Relaxed structures from a DFT study of the D513 Ni2Al3(11-20) / 7 atomic planes of Ta-terminated rock-salt TaN(111) / D513 Ni2Al3(11-20) junction

They can include metastable forms and reference structures, such as a clean host or a free molecule. Learned potentials proposed many of the starting structures, and made any amorphous part.

The stack (Al120N48Ni80Ta64), relaxed in r2SCAN under constraints:
312
Lattice="8.3917 0 0 -2.5863 16.0522 0 0 0 42" pbc="T T F"
Al 6.482 0.741 6.5
Ni 0.537 1.253 6.5
Al 2.824 2.007 6.5
Ni 5.11 2.76 6.5
Al 7.557 3.272 6.5
Al 3.738 4.754 6.5
Ni 6.184 5.266 6.5
Al 0.079 6.02 6.5
Ni 2.366 6.773 6.5
Al 4.812 7.286 6.5
Al 0.993 8.767 6.5
Ni 3.44 9.279 6.5
Al 5.726 10.033 6.5
Ni -0.379 10.786 6.5
Al 2.068 11.299 6.5
Al -1.751 12.78 6.5
Ni 0.695 13.292 6.5
Al 2.982 14.046 6.5
Ni 5.268 14.799 6.5
Al -0.677 15.312 6.5
Al 0 0 8.505
Ni 2.287 0.753 8.505
Al 4.733 1.266 8.505
Al 0.914 2.747 8.505
Ni 3.36 3.26 8.505
Al 5.647 4.013 8.505
Ni -0.458 4.766 8.505
Al 1.989 5.279 8.505
Al 6.561 6.76 8.505
Ni 0.616 7.273 8.505
Al 2.903 8.026 8.505
Ni 5.189 8.779 8.505
Al -0.756 9.292 8.505
Al 3.817 10.773 8.505
Ni 6.263 11.286 8.505
Al 0.158 12.039 8.505
Ni 2.445 12.793 8.505
Al 4.891 13.305 8.505
Al 1.072 14.786 8.505
Ni 3.519 15.299 8.505
Al 6.532 0.75 10.427
Ni 0.536 1.266 10.481
Al 2.817 1.995 10.459
Ni 5.113 2.781 10.484
Al 7.534 3.287 10.493
Al 3.747 4.752 10.499
Ni 6.175 5.272 10.526
Al 0.082 6.024 10.507
Ni 2.372 6.778 10.52
Al 4.811 7.279 10.526
Al 1.011 8.775 10.527
Ni 3.449 9.279 10.541
Al 5.732 10.022 10.526
Ni -0.371 10.785 10.535
Al 2.07 11.308 10.538
Al -1.762 12.767 10.532
Ni 0.674 13.283 10.513
Al 2.956 14.066 10.493
Ni 5.265 14.771 10.468
Al -0.697 15.307 10.471
Al 4.767 1.259 12.257
Al 0.954 2.772 12.358
Al 2.014 5.292 12.449
Ni 3.526 15.363 12.449
Al -2.564 16.021 12.429
Ni 2.297 0.737 12.524
Ni 3.343 3.143 12.499
Ni -0.456 4.772 12.51
Al 6.607 6.742 12.528
Al -0.727 9.306 12.547
Ni 2.418 12.858 12.542
Al 4.83 13.322 12.502
Al 0.976 14.78 12.456
Al 5.617 4.014 12.582
Ni 0.66 7.283 12.558
Al 2.926 8.007 12.592
Ni 5.194 8.733 12.563
Al 3.815 10.748 12.553
Ni 6.236 11.275 12.555
Al 0.125 12.063 12.588
Al 6.629 0.963 14.24
Al -1.017 15.344 14.437
Al -0.464 3.373 14.504
Al 4.872 7.093 14.49
Al 1.033 8.793 14.55
Al 2.189 11.566 14.528
Al 2.668 14.51 14.51
Ni 5.037 14.877 14.519
Al 3.727 0.883 14.589
Ni 1.632 2.085 14.636
Al 3.078 4.104 14.571
Al 0.117 6.093 14.578
Al 5.828 9.821 14.561
Al -1.962 12.683 14.56
Ni 0.573 13.371 14.633
Ni 5.188 2.809 14.678
Ni 6.272 5.136 14.694
Ni 2.503 6.53 14.652
Ni 3.437 9.295 14.686
Ni -0.336 10.809 14.729
Ta 0.4 1.183 16.565
Ta 5.821 0.217 16.681
Ta 1.078 4.279 16.686
Ta 4.091 5.349 16.686
Ta 0.361 15.245 16.748
Ta 6.41 3.291 16.805
Ta 1.533 7.283 16.838
Ta -0.817 9.27 16.789
Ta 2.143 10.262 16.843
Ta 5.19 11.298 16.779
Ta -0.242 12.306 16.845
Ta 2.707 13.214 16.825
Ta 5.785 14.262 16.772
Ta 3.413 2.359 16.859
Ta 6.958 6.353 16.855
Ta 4.629 8.4 16.865
N 1.468 2.509 17.891
N 4.004 0.601 17.99
N 7.139 1.626 18.037
N 7.632 4.625 17.959
N 5.097 6.619 18.019
N 0.28 10.586 18.041
N 3.898 14.619 17.973
N 4.74 3.704 18.09
N 2.307 5.681 18.091
N 2.715 8.58 18.05
N 6.296 12.577 18.085
N 1.055 13.665 18.123
N -1.411 15.696 18.065
N -0.102 7.659 18.188
N 5.912 9.693 18.177
N 3.487 11.616 18.152
Ta 5.309 1.838 19.218
Ta 2.866 3.882 19.158
Ta 1.647 11.841 19.25
Ta -0.787 13.882 19.229
Ta 5.163 15.872 19.226
Ta -0.043 3.124 19.349
Ta 0.468 5.822 19.321
Ta 6.461 7.83 19.293
Ta 4.069 9.823 19.289
Ta 2.31 1.143 19.365
Ta 5.919 5.15 19.409
Ta 3.517 7.147 19.438
Ta 4.601 13.141 19.429
Ta 2.201 15.168 19.356
Ta 1.067 9.147 19.458
Ta -1.349 11.113 19.486
N 4.015 5.256 20.437
N 0.427 1.286 20.471
N 6.438 3.29 20.455
N 2.683 13.326 20.472
N 0.286 15.354 20.451
N 6.18 0.397 20.629
N 3.741 2.424 20.62
N 1.63 7.301 20.575
N -0.817 9.265 20.554
N 5.157 11.293 20.556
N 6.03 14.42 20.64
N 1.376 4.403 20.709
N 7.288 6.4 20.742
N 4.935 8.413 20.737
N 2.473 10.363 20.711
N 0.071 12.428 20.658
Ta 4.28 0.553 21.691
Ta 1.869 2.539 21.724
Ta -1.83 12.59 21.746
Ta 4.116 14.603 21.708
Ta -0.533 4.548 21.77
Ta 3.072 8.519 21.837
Ta 0.563 10.605 21.805
Ta 7.263 1.86 21.9
Ta 4.873 3.861 21.91
Ta 5.386 6.581 21.864
Ta 3.551 11.882 21.89
Ta 1.123 13.885 21.887
Ta -1.299 15.882 21.899
Ta 2.548 5.798 21.967
Ta 0.017 7.845 22
Ta 6.017 9.827 22.007
N 7.823 0 22.969
N 5.416 1.995 23.025
N 0.682 5.998 23.044
N -0.715 14.092 23.039
N 2.607 1.102 23.116
N 0.25 3.028 23.148
N 3.049 3.99 23.068
N 4.199 10.069 23.104
N 1.737 12.073 23.055
N 4.837 13.07 23.108
N 2.442 15.136 23.099
N 6.229 5.119 23.205
N 6.545 8.008 23.153
N 1.409 9.076 23.152
N -1.13 11.231 23.188
N 3.786 7.138 23.337
Ta 0.715 1.268 24.328
Ta 6.765 3.365 24.286
Ta -0.518 9.506 24.263
Ta 5.917 14.421 24.349
Ta 0.583 15.462 24.298
Ta 6.196 0.348 24.358
Ta 3.795 2.373 24.37
Ta 1.319 4.365 24.374
Ta 4.341 5.348 24.377
Ta 2.435 10.459 24.374
Ta 0.075 12.546 24.417
Ta 2.946 13.453 24.366
Ta -0.971 6.432 24.458
Ta 1.838 7.405 24.461
Ta 5.408 11.459 24.479
Ta 4.905 8.507 24.64
Ni 6.634 1.805 26.414
Ni 1.994 0.22 26.484
Ni 7.569 4.306 26.528
Ni 1.125 9.7 26.474
Ni 2.159 12.099 26.509
Ni -1.529 13.625 26.547
Al 4.393 0.78 26.564
Al 0.874 2.566 26.618
Al 4.995 3.63 26.595
Al 4.482 13.053 26.632
Al 1.096 5.703 26.672
Ni 3.558 5.783 26.662
Al -1.151 8.642 26.691
Al 3.893 10.346 26.696
Al -0.508 11.419 26.718
Al 0.909 14.14 26.661
Al 5.387 15.819 26.667
Al 6.02 6.138 26.762
Al 2.606 7.963 26.997
Ni 4.913 8.21 27.058
Al 6.21 0.225 28.641
Al 2.367 1.654 28.636
Ni 4.797 2.191 28.615
Al 7.086 2.972 28.58
Ni 0.975 3.766 28.649
Al 1.652 10.907 28.614
Ni 5.025 14.268 28.634
Al -1.089 14.973 28.6
Ni 1.179 15.721 28.606
Al 3.368 4.214 28.674
Ni -0.658 10.15 28.687
Ni 3.925 11.743 28.688
Al 6.359 12.255 28.704
Al 2.569 13.701 28.665
Al -0.485 5.668 28.797
Ni 2.026 6.238 28.761
Al 4.339 6.819 28.82
Ni 6.609 7.657 28.789
Al 0.64 8.171 28.808
Al 5.328 9.738 28.841
Ni 2.005 0.186 30.649
Al 0.621 2.207 30.648
Al 4.287 0.93 30.66
Ni 6.573 1.689 30.653
Al 5.171 3.659 30.653
Ni 7.608 4.164 30.691
Al 1.496 4.946 30.712
Ni 3.79 5.66 30.749
Al 2.453 7.704 30.728
Ni 4.884 8.219 30.73
Al -1.197 8.941 30.735
Ni 1.079 9.727 30.689
Al 3.498 10.236 30.716
Al -0.281 11.712 30.684
Ni 2.152 12.228 30.664
Al 4.445 12.99 30.683
Ni -1.658 13.736 30.669
Al 0.782 14.241 30.661
Al 5.368 15.733 30.665
Al 6.23 6.185 30.768
Al 6.183 0.191 32.69
Al 2.364 1.672 32.69
Ni 4.81 2.184 32.69
Al 7.097 2.938 32.69
Ni 0.992 3.691 32.69
Al 3.438 4.204 32.69
Al -0.38 5.685 32.69
Ni 2.066 6.198 32.69
Al 4.353 6.951 32.69
Ni 6.639 7.704 32.69
Al 0.694 8.217 32.69
Al 5.267 9.698 32.69
Ni -0.679 10.211 32.69
Al 1.608 10.964 32.69
Ni 3.895 11.717 32.69
Al 6.341 12.23 32.69
Al 2.522 13.711 32.69
Ni 4.969 14.224 32.69
Al -1.136 14.977 32.69
Ni 1.15 15.73 32.69
Ni 1.987 0.178 34.695
Al 4.274 0.931 34.695
Ni 6.56 1.685 34.695
Al 0.615 2.197 34.695
Al 5.188 3.678 34.695
Ni 7.634 4.191 34.695
Al 1.529 4.944 34.695
Ni 3.816 5.698 34.695
Al 6.262 6.21 34.695
Al 2.443 7.691 34.695
Ni 4.89 8.204 34.695
Al -1.215 8.957 34.695
Ni 1.071 9.711 34.695
Al 3.518 10.223 34.695
Al -0.301 11.704 34.695
Ni 2.145 12.217 34.695
Al 4.432 12.97 34.695
Ni -1.673 13.724 34.695
Al 0.773 14.236 34.695
Al 5.346 15.718 34.695

The stack (Al123N48Ni82Ta64), relaxed in r2SCAN under constraints:
317
Lattice="8.3917 0 0 -2.5863 16.0522 0 0 0 42" pbc="T T F"
Al 6.482 0.741 6.5
Ni 0.537 1.253 6.5
Al 2.824 2.007 6.5
Ni 5.11 2.76 6.5
Al 7.557 3.272 6.5
Al 3.738 4.754 6.5
Ni 6.184 5.266 6.5
Al 0.079 6.02 6.5
Ni 2.366 6.773 6.5
Al 4.812 7.286 6.5
Al 0.993 8.767 6.5
Ni 3.44 9.279 6.5
Al 5.726 10.033 6.5
Ni -0.379 10.786 6.5
Al 2.068 11.299 6.5
Al -1.751 12.78 6.5
Ni 0.695 13.292 6.5
Al 2.982 14.046 6.5
Ni 5.268 14.799 6.5
Al -0.677 15.312 6.5
Al 0 0 8.505
Ni 2.287 0.753 8.505
Al 4.733 1.266 8.505
Al 0.914 2.747 8.505
Ni 3.36 3.26 8.505
Al 5.647 4.013 8.505
Ni -0.458 4.766 8.505
Al 1.989 5.279 8.505
Al 6.561 6.76 8.505
Ni 0.616 7.273 8.505
Al 2.903 8.026 8.505
Ni 5.189 8.779 8.505
Al -0.756 9.292 8.505
Al 3.817 10.773 8.505
Ni 6.263 11.286 8.505
Al 0.158 12.039 8.505
Ni 2.445 12.793 8.505
Al 4.891 13.305 8.505
Al 1.072 14.786 8.505
Ni 3.519 15.299 8.505
Al 2.02 11.295 10.434
Al 6.483 0.729 10.543
Ni 0.535 1.249 10.541
Al 2.819 2.007 10.531
Ni 5.099 2.753 10.542
Al 7.539 3.259 10.523
Al 3.739 4.759 10.52
Ni 6.178 5.255 10.51
Al 0.077 6.012 10.497
Ni 2.375 6.77 10.518
Al 4.8 7.289 10.493
Al 1.013 8.762 10.487
Ni 3.437 9.266 10.476
Al 5.736 10.043 10.464
Ni -0.38 10.783 10.484
Al -1.739 12.784 10.481
Ni 0.696 13.327 10.473
Al 3.009 14.024 10.498
Ni 5.288 14.808 10.533
Al -0.665 15.324 10.539
Al 3.802 10.78 12.257
Al 6.539 6.742 12.424
Al -0.812 9.268 12.356
Al 0.131 12.078 12.435
Al 0.891 2.73 12.541
Ni -0.504 4.753 12.539
Al 1.94 5.301 12.514
Ni 0.618 7.284 12.476
Ni 5.205 8.879 12.494
Ni 2.438 12.736 12.456
Al 4.988 13.309 12.487
Al 1.129 14.765 12.522
Ni 2.316 0.764 12.595
Al 4.731 1.29 12.559
Ni 3.351 3.307 12.561
Al 5.612 4.035 12.579
Al 2.932 8.043 12.563
Ni 6.254 11.305 12.557
Ni 3.55 15.229 12.558
Al -2.548 16.021 12.609
Al 1.947 11.072 14.208
Al 6.349 0.454 14.537
Al 7.529 3.263 14.521
Al 3.664 4.986 14.487
Al 0.019 5.999 14.506
Al 5.451 7.845 14.543
Al 0.647 8.702 14.463
Al -1.388 12.701 14.508
Ni 0.917 13.17 14.546
Al 3.249 13.636 14.529
Al 2.711 2.271 14.605
Ni 6.048 5.439 14.609
Al 4.801 11.232 14.615
Al -0.432 15.424 14.613
Ni 0.491 1.219 14.711
Ni 5.119 2.724 14.696
Ni 2.273 6.938 14.676
Ni 3.407 9.26 14.652
Ni -1.52 9.931 14.674
Ni 5.422 14.689 14.712
Ta -0.164 10.772 16.553
Ta 4.496 6.671 16.727
Ta -0.848 7.713 16.665
Ta 2.757 11.736 16.671
Ta 6.479 1.796 16.806
Ta 0.994 2.766 16.793
Ta 4.002 3.672 16.835
Ta 7.095 4.768 16.82
Ta 1.632 5.673 16.761
Ta 2.163 8.765 16.802
Ta 5.142 9.631 16.796
Ta 0.223 13.784 16.801
Ta -2.172 15.807 16.85
Ta 3.455 0.781 16.851
Ta 5.622 12.78 16.858
Ta 3.304 14.857 16.919
N 0.247 9.111 17.913
N 6.37 11.047 17.888
N 1.594 1.072 18.03
N 5.158 5.041 17.99
N 2.686 7.057 17.98
N 3.749 13.043 18.022
N 1.393 15.065 18.019
N 7.589 3.058 18.091
N 2.309 4.069 18.137
N -0.075 6.122 18.114
N 5.905 8.101 18.102
N 3.42 10.141 18.093
N 0.972 12.145 18.064
N -1.416 14.15 18.136
N 7.171 0.144 18.17
N 4.81 2.107 18.153
Ta 6.465 6.301 19.21
Ta 4.023 8.309 19.213
Ta 1.553 10.35 19.22
Ta 5.144 14.319 19.224
Ta 5.324 0.282 19.252
Ta 2.951 2.25 19.252
Ta 0.505 4.271 19.296
Ta -0.882 12.318 19.296
Ta 5.893 3.582 19.438
Ta 3.474 5.592 19.367
Ta 1.033 7.617 19.372
Ta -1.328 9.614 19.35
Ta 4.663 11.575 19.354
Ta 2.165 13.607 19.427
Ta -0.074 1.559 19.482
Ta -0.254 15.614 19.452
N 1.578 5.777 20.448
N -0.838 7.765 20.439
N 6.401 1.744 20.537
N 3.987 3.755 20.503
N 5.152 9.754 20.469
N 2.755 11.761 20.476
N -2.143 15.732 20.514
N 4.886 6.846 20.637
N 2.457 8.885 20.64
N 0.292 13.762 20.561
N 3.745 0.8 20.717
N 1.367 2.821 20.669
N 7.308 4.87 20.663
N 0.07 10.909 20.685
N 5.925 12.896 20.719
N 3.595 14.886 20.678
Ta 5.415 5.001 21.737
Ta 2.974 7.017 21.717
Ta 6.576 11.035 21.741
Ta 1.813 1.005 21.784
Ta 7.847 3.025 21.767
Ta 0.552 9.053 21.752
Ta 4.041 13.081 21.837
Ta 1.73 15.011 21.792
Ta 7.299 0.287 21.93
Ta 2.386 4.308 21.882
Ta 0.017 6.324 21.88
Ta 6.034 8.311 21.879
Ta 3.576 10.309 21.912
Ta 4.811 2.275 21.965
Ta 1.197 12.279 21.989
Ta -1.307 14.312 21.98
N 4.194 8.446 22.949
N 2.931 2.47 23.029
N 6.579 6.466 23.017
N 5.472 0.486 23.118
N 6.187 3.57 23.138
N 0.538 4.515 23.073
N 3.741 5.518 23.09
N 1.329 7.61 23.132
N 1.679 10.475 23.111
N 4.974 11.578 23.139
N -0.65 12.463 23.094
N 5.225 14.565 23.133
N 0.037 15.58 23.142
N 0.128 1.561 23.22
N -1.045 9.586 23.163
N 2.476 13.666 23.282
Ta 3.076 11.884 24.228
Ta 4.229 3.801 24.305
Ta 1.882 5.878 24.273
Ta 4.869 6.821 24.325
Ta -0.535 7.777 24.307
Ta 2.598 8.885 24.323
Ta 5.444 9.805 24.286
Ta 3.694 0.871 24.422
Ta 6.631 1.938 24.437
Ta 1.303 2.921 24.425
Ta 6.003 12.958 24.434
Ta 0.574 13.899 24.375
Ta -1.846 15.937 24.412
Ta 7.207 4.879 24.494
Ta -0.044 10.831 24.634
Ta 3.594 15.01 24.602
Ni 6.487 6.595 26.512
Al 4.72 8.292 26.532
Al 1.739 11.951 26.475
Ni 1.21 1.556 26.59
Ni 5.743 3.011 26.574
Al 2.051 4.49 26.581
Al 4.633 5.181 26.611
Al 0.419 6.515 26.602
Ni 2.787 6.915 26.565
Al -1.114 8.868 26.619
Ni 3.651 10.447 26.607
Al 5.978 11.078 26.629
Al 4.131 13.16 26.626
Ni 1.875 14.216 26.625
Ni 4.973 0.496 26.665
Al 7.303 0.793 26.727
Al 3.475 2.352 26.675
Al -0.364 3.44 26.749
Al 1.5 9.096 26.726
Al -0.816 13.106 26.666
Ni 5.895 14.823 26.656
Al -0.035 15.65 26.717
Ni -0.056 10.872 27.317
Ni 3.971 3.729 28.592
Al 6.312 4.407 28.641
Ni 0.252 5.065 28.618
Ni 4.869 6.545 28.64
Ni 5.773 9.202 28.601
Ni 4.142 15.592 28.649
Al 0.675 0.305 28.701
Ni 2.977 1.121 28.698
Al 5.457 1.74 28.724
Ni 1.198 7.647 28.725
Al 3.427 8.479 28.744
Al 2.003 10.693 28.735
Al 1.527 3.02 28.778
Al 2.595 5.707 28.843
Al 7.211 7.049 28.805
Al 0.596 12.869 28.783
Ni 2.998 13.115 28.783
Al 4.528 11.28 28.901
Ni -1.527 11.724 28.911
Al 5.621 13.722 28.859
Al 1.796 15.271 28.863
Al -0.306 9.458 29.192
Al 7.12 1.116 30.737
Ni 1.171 1.641 30.75
Al 3.49 2.395 30.736
Ni 5.769 3.146 30.73
Ni 6.815 5.629 30.717
Ni 3.061 7.151 30.739
Ni 4.046 9.703 30.746
Ni 0.338 11.187 30.707
Al -0.196 3.661 30.755
Al 4.4 5.121 30.776
Al 0.718 6.4 30.764
Al 5.477 7.736 30.791
Al 6.297 10.501 30.841
Ni 1.327 13.74 30.815
Al 3.643 14.454 30.773
Ni 5.926 15.218 30.776
Al -0.031 15.733 30.774
Al 1.677 9.113 30.898
Al 2.752 11.785 30.921
Al -1.109 13.193 30.881
Al 0.65 0.403 32.783
Ni 2.937 1.157 32.783
Al 5.383 1.669 32.783
Al 1.564 3.15 32.783
Ni 4.01 3.663 32.783
Al 6.297 4.416 32.783
Ni 0.192 5.17 32.783
Al 2.638 5.682 32.783
Al 7.211 7.163 32.783
Ni 1.266 7.676 32.783
Al 3.552 8.429 32.783
Ni 5.839 9.183 32.783
Al -0.106 9.695 32.783
Al 4.467 11.176 32.783
Ni -1.479 11.689 32.783
Al 0.808 12.442 32.783
Ni 3.095 13.196 32.783
Al 5.541 13.708 32.783
Al 1.722 15.19 32.783
Ni 4.168 15.702 32.783
Al 7.132 1.144 34.787
Ni 1.187 1.656 34.787
Al 3.473 2.41 34.787
Ni 5.76 3.163 34.787
Al -0.185 3.676 34.787
Al 4.388 5.157 34.787
Ni 6.834 5.669 34.787
Al 0.729 6.423 34.787
Ni 3.016 7.176 34.787
Al 5.462 7.689 34.787
Al 1.643 9.17 34.787
Ni 4.089 9.683 34.787
Al 6.376 10.436 34.787
Ni 0.271 11.189 34.787
Al 2.717 11.702 34.787
Al -1.101 13.183 34.787
Ni 1.345 13.696 34.787
Al 3.632 14.449 34.787
Ni 5.918 15.202 34.787
Al -0.027 15.715 34.787

The stack (Al123N48Ni82Ta64), relaxed in r2SCAN under constraints:
317
Lattice="8.3917 0 0 -2.5863 16.0522 0 0 0 42" pbc="T T F"
Al 6.482 0.741 6.5
Ni 0.537 1.253 6.5
Al 2.824 2.007 6.5
Ni 5.11 2.76 6.5
Al 7.557 3.272 6.5
Al 3.738 4.754 6.5
Ni 6.184 5.266 6.5
Al 0.079 6.02 6.5
Ni 2.366 6.773 6.5
Al 4.812 7.286 6.5
Al 0.993 8.767 6.5
Ni 3.44 9.279 6.5
Al 5.726 10.033 6.5
Ni -0.379 10.786 6.5
Al 2.068 11.299 6.5
Al -1.751 12.78 6.5
Ni 0.695 13.292 6.5
Al 2.982 14.046 6.5
Ni 5.268 14.799 6.5
Al -0.677 15.312 6.5
Al 0 0 8.505
Ni 2.287 0.753 8.505
Al 4.733 1.266 8.505
Al 0.914 2.747 8.505
Ni 3.36 3.26 8.505
Al 5.647 4.013 8.505
Ni -0.458 4.766 8.505
Al 1.989 5.279 8.505
Al 6.561 6.76 8.505
Ni 0.616 7.273 8.505
Al 2.903 8.026 8.505
Ni 5.189 8.779 8.505
Al -0.756 9.292 8.505
Al 3.817 10.773 8.505
Ni 6.263 11.286 8.505
Al 0.158 12.039 8.505
Ni 2.445 12.793 8.505
Al 4.891 13.305 8.505
Al 1.072 14.786 8.505
Ni 3.519 15.299 8.505
Al -1.703 12.785 10.432
Al 6.493 0.738 10.495
Ni 0.529 1.256 10.518
Al 2.827 2.013 10.499
Ni 5.117 2.77 10.513
Al 7.555 3.267 10.521
Al 3.756 4.766 10.524
Ni 6.195 5.272 10.544
Al 0.084 6.017 10.531
Ni 2.367 6.775 10.541
Al 4.812 7.297 10.543
Al 0.982 8.754 10.538
Ni 3.42 9.269 10.532
Al 5.698 10.055 10.497
Ni -0.381 10.752 10.472
Al 2.056 11.294 10.48
Ni 0.697 13.297 10.482
Al 2.972 14.039 10.465
Ni 5.27 14.814 10.477
Al -0.698 15.318 10.488
Al 4.902 13.296 12.251
Al 4.762 1.286 12.436
Al 0.184 12.006 12.43
Al 1.127 14.814 12.352
Ni 2.286 0.745 12.478
Al 0.963 2.724 12.517
Ni 3.406 3.268 12.544
Al 2.015 5.294 12.542
Al -0.814 9.315 12.518
Al 3.718 10.768 12.487
Ni 6.268 11.346 12.452
Ni 3.503 15.2 12.506
Al 5.682 3.991 12.584
Ni -0.448 4.716 12.56
Al 6.567 6.735 12.557
Ni 0.589 7.26 12.593
Al 2.866 8.055 12.606
Ni 5.158 8.85 12.559
Ni 2.454 12.776 12.553
Al 5.776 16.038 12.565
Al -1.637 13.011 14.206
Al 2.883 2.025 14.52
Al 7.63 3.031 14.489
Al 3.764 4.748 14.526
Al 4.952 7.566 14.532
Al 5.456 10.454 14.527
Ni -0.602 10.914 14.528
Al 1.709 11.373 14.494
Al -0.321 15.386 14.468
Al 5.836 0.181 14.565
Ni 5.25 2.592 14.629
Al 0.195 5.745 14.601
Al 0.748 8.651 14.603
Al 3.903 12.873 14.612
Ni 0.626 1.086 14.681
Ni 6.182 5.3 14.7
Ni 2.417 6.794 14.703
Ni 3.294 9.379 14.707
Ni 1.833 14.157 14.661
Ni 5.307 14.828 14.66
Ta 0.466 13.324 16.54
Ta 3.736 0.312 16.687
Ta 5.934 12.373 16.676
Ta 6.791 1.351 16.764
Ta 1.258 2.338 16.778
Ta 4.181 3.241 16.845
Ta 7.286 4.331 16.842
Ta 1.889 5.241 16.792
Ta 4.797 6.219 16.793
Ta -0.586 7.218 16.837
Ta 2.466 8.263 16.832
Ta 0.085 10.311 16.775
Ta 3.078 11.335 16.847
Ta 3.546 14.454 16.817
Ta -1.842 15.322 16.796
Ta 5.367 9.238 16.921
N 2.277 13.07 17.838
N 0.206 0.961 18
N 6.119 2.98 18.008
N 1.29 6.94 18.012
N -1.095 9.018 17.952
N 4.959 11.05 18.04
N -0.656 11.963 18.049
N 0.051 14.966 17.954
N 2.97 1.881 18.147
N 3.677 4.956 18.078
N 4.111 7.842 18.131
N 1.714 9.943 18.096
N 5.301 13.976 18.085
N 2.822 15.998 18.143
N 0.6 3.936 18.158
N 6.453 5.875 18.151
Ta 3.571 9.716 19.13
Ta -0.058 5.749 19.229
Ta 5.978 7.721 19.216
Ta 4.824 1.726 19.26
Ta 2.429 3.702 19.334
Ta 1.21 11.796 19.267
Ta 3.999 12.581 19.25
Ta -1.255 13.754 19.261
Ta 4.704 15.766 19.274
Ta 1.832 0.413 19.411
Ta 7.785 2.419 19.391
Ta 5.344 4.43 19.438
Ta 0.542 8.486 19.392
Ta 6.583 10.487 19.398
Ta 1.67 14.488 19.374
Ta 2.959 6.448 19.466
N 2.462 8.335 20.418
N 3.698 0.259 20.493
N 1.273 2.251 20.508
N 7.249 4.248 20.533
N 4.88 6.294 20.489
N 0.072 10.341 20.472
N 5.885 12.314 20.462
N 3.6 14.304 20.525
N 5.13 9.219 20.617
N 2.874 11.197 20.622
N 6.426 1.197 20.709
N 3.956 3.102 20.724
N 1.531 5.184 20.663
N -0.849 7.184 20.676
N 0.26 13.22 20.68
N -2.142 15.202 20.708
Ta 1.099 7.03 21.731
Ta -1.36 9.041 21.714
Ta 2.15 13.009 21.708
Ta 5.808 3.036 21.793
Ta 3.459 4.963 21.783
Ta 1.628 9.74 21.845
Ta 4.71 11.009 21.838
Ta -0.253 15.058 21.831
Ta -0.061 0.974 21.851
Ta 0.476 3.732 21.937
Ta 3.973 7.741 21.864
Ta -0.87 11.759 21.877
Ta 2.666 15.744 21.878
Ta 2.855 1.702 21.972
Ta 6.423 5.771 21.966
Ta 5.207 13.77 21.991
N -0.076 5.625 22.989
N 5.844 7.574 23.017
N 3.416 9.539 23.038
N 1.02 11.543 22.982
N 4.642 1.504 23.141
N 7.465 2.554 23.143
N 2.359 3.545 23.127
N 0.324 8.554 23.08
N 3.79 12.481 23.093
N -1.325 13.529 23.106
N 4.514 15.591 23.055
N 5.042 4.452 23.225
N 2.75 6.52 23.159
N 6.347 10.418 23.208
N 1.398 14.56 23.172
N 1.639 0.367 23.31
Ta 0.993 2.178 24.226
Ta 7.017 4.34 24.289
Ta 1.561 5.221 24.348
Ta 5.61 12.089 24.346
Ta 3.28 14.176 24.294
Ta 6.465 1.154 24.357
Ta 4.594 6.217 24.39
Ta -0.784 7.271 24.36
Ta 2.108 8.21 24.393
Ta 5.084 9.122 24.354
Ta -0.202 10.252 24.373
Ta 2.705 11.134 24.401
Ta 0.381 13.138 24.42
Ta -2.245 15.009 24.444
Ta 3.45 0.157 24.645
Ta 4.057 3.153 24.656
Al 0.423 3.931 26.417
Ni 7.99 1.532 26.521
Al 6.306 3.348 26.59
Ni 1.424 6.836 26.576
Ni 6.172 8.184 26.553
Ni 2.511 9.613 26.608
Ni -1.322 11.034 26.576
Al 3.516 12.519 26.555
Ni 4.376 15.054 26.612
Al 2.113 2.063 26.671
Al 2.96 4.906 26.683
Ni 5.267 5.502 26.685
Al 3.811 7.587 26.685
Al 0.13 8.874 26.684
Al 4.819 10.297 26.709
Al 1.003 11.558 26.706
Al 1.953 14.465 26.671
Al 5.418 0.887 26.76
Al -0.881 6.153 26.77
Ni -0.237 13.742 26.772
Al 5.932 13.201 26.878
Al -1.588 15.692 26.918
Ni 3.251 0.207 27.26
Ni 4.181 2.862 27.326
Al 7.501 0.13 28.743
Ni 6.953 4.885 28.733
Ni -0.339 7.521 28.696
Al 1.969 8.264 28.697
Ni 4.27 9.027 28.71
Al 6.714 9.593 28.719
Ni 5.276 11.587 28.672
Ni 1.57 13.021 28.668
Ni 2.344 3.536 28.798
Al 4.508 4.615 28.845
Al 1.079 5.567 28.79
Al 5.647 7.021 28.772
Al 2.826 10.962 28.791
Al -0.755 12.254 28.751
Ni 2.578 15.599 28.85
Ni 1.32 0.992 28.853
Al 5.952 2.341 28.927
Al 0.05 2.999 28.868
Al 3.967 13.624 28.887
Al 0.025 14.881 28.985
Al 3.592 1.386 29.205
Ni 7.884 1.522 30.736
Ni 4.22 3.041 30.768
Ni 5.219 5.571 30.839
Al -0.875 6.306 30.781
Ni 1.416 7.052 30.784
Al 3.864 7.562 30.772
Al 0.027 9.016 30.77
Ni 2.477 9.529 30.793
Al 4.782 10.278 30.778
Ni -1.328 11.032 30.77
Al 1.118 11.539 30.8
Al 5.701 13.014 30.814
Ni -0.26 13.502 30.843
Al 2.028 14.255 30.82
Ni 4.314 15.03 30.828
Al 1.792 2.336 30.877
Al 2.747 5.024 30.868
Al -1.671 15.571 30.889
Al 5.522 0.919 30.999
Al 6.663 3.646 30.958
Al 7.431 0.258 32.828
Ni 1.326 1.011 32.828
Al 3.772 1.524 32.828
Al -0.047 3.005 32.828
Ni 2.4 3.517 32.828
Al 4.686 4.271 32.828
Ni 6.973 5.024 32.828
Al 1.028 5.537 32.828
Al 5.601 7.018 32.828
Ni -0.345 7.53 32.828
Al 1.942 8.284 32.828
Ni 4.229 9.037 32.828
Al 6.675 9.55 32.828
Al 2.856 11.031 32.828
Ni 5.302 11.543 32.828
Al -0.803 12.297 32.828
Ni 1.484 13.05 32.828
Al 3.93 13.563 32.828
Al 0.111 15.044 32.828
Ni 2.558 15.556 32.828
Al 5.521 0.998 34.833
Ni 7.968 1.511 34.833
Al 1.863 2.264 34.833
Ni 4.15 3.018 34.833
Al 6.596 3.53 34.833
Al 2.777 5.011 34.833
Ni 5.223 5.524 34.833
Al -0.882 6.277 34.833
Ni 1.405 7.031 34.833
Al 3.851 7.543 34.833
Al 0.032 9.024 34.833
Ni 2.479 9.537 34.833
Al 4.765 10.29 34.833
Ni -1.34 11.044 34.833
Al 1.107 11.556 34.833
Al 5.68 13.037 34.833
Ni -0.266 13.55 34.833
Al 2.021 14.303 34.833
Ni 4.308 15.057 34.833
Al -1.638 15.569 34.833
